Relaxed surfaces of Y4SnN3 (P63/mmc)

Miller indices refer to the conventional cell with roughly a = 3.5 Å, c = 26.7 Å. A slab's termination, or an adsorbate's site, needn't be the most stable one. Unless it was free, the lattice is the bulk crystal's, which may come from another functional.

A (10-13) slab (24 N, 8 Sn and 32 Y atoms), relaxed in r2SCAN with the first 32 atoms held:
64
Lattice="3.5041 0 0 1.752 28.067 0 0 0 29.5112" pbc="T T F"
Y 1.752 5.725 11.956
Sn 3.504 2.997 12.09
N 1.752 12.986 12.307
Y 3.504 11.221 12.771
Y 3.504 25.091 13.25
Y 1.752 28.009 13.181
N 1.752 9.604 13.286
Y 1.752 22.184 13.322
Y 3.504 19.267 13.391
Y 3.504 7.987 13.801
N 1.752 6.223 14.265
Sn 3.504 16.211 14.482
Y 1.752 13.483 14.616
N 1.752 20.092 14.743
N 3.504 23.145 14.721
N 1.752 26.199 14.699
Y 3.504 4.741 14.826
Sn 1.752 2.013 14.96
N 3.504 12.001 15.177
Y 1.752 10.237 15.642
Y 1.752 24.107 16.12
Y 3.504 27.024 16.051
N 3.504 8.62 16.156
Y 3.504 21.2 16.193
Y 1.752 18.282 16.262
Y 1.752 7.002 16.671
N 3.504 5.238 17.136
Sn 1.752 15.226 17.352
Y 3.504 12.499 17.486
N 3.504 19.108 17.614
N 1.752 22.161 17.592
N 3.504 25.215 17.569
Y 3.504 21.248 7.703
Sn 3.504 18.174 8.408
Y 1.752 15.466 8.909
N 1.752 21.873 8.938
N 3.504 14.052 9.512
Y 1.752 12.208 10.044
N 3.504 10.649 10.514
Y 1.752 20.122 10.473
Y 3.504 23.092 10.545
Y 1.752 8.949 11.025
N 3.504 7.279 11.54
Sn 1.752 17.165 11.661
Y 3.504 14.51 11.784
N 3.504 21.015 11.813
N 1.752 23.808 11.793
N 3.504 27.049 12.409
Y 1.752 3.704 17.66
Sn 3.504 1.015 17.912
N 1.752 10.953 17.902
Y 3.504 9.277 18.415
N 1.752 7.582 18.927
Y 1.752 20.161 18.931
Y 3.504 23.166 18.953
Y 1.752 26.071 18.951
Y 3.504 6.024 19.396
N 1.752 4.186 19.941
N 3.504 21.226 20.385
N 1.752 24.179 20.491
Y 3.504 2.794 20.564
Sn 1.752 0.027 20.924
Y 1.752 22.06 21.62
Y 3.504 25.037 21.795
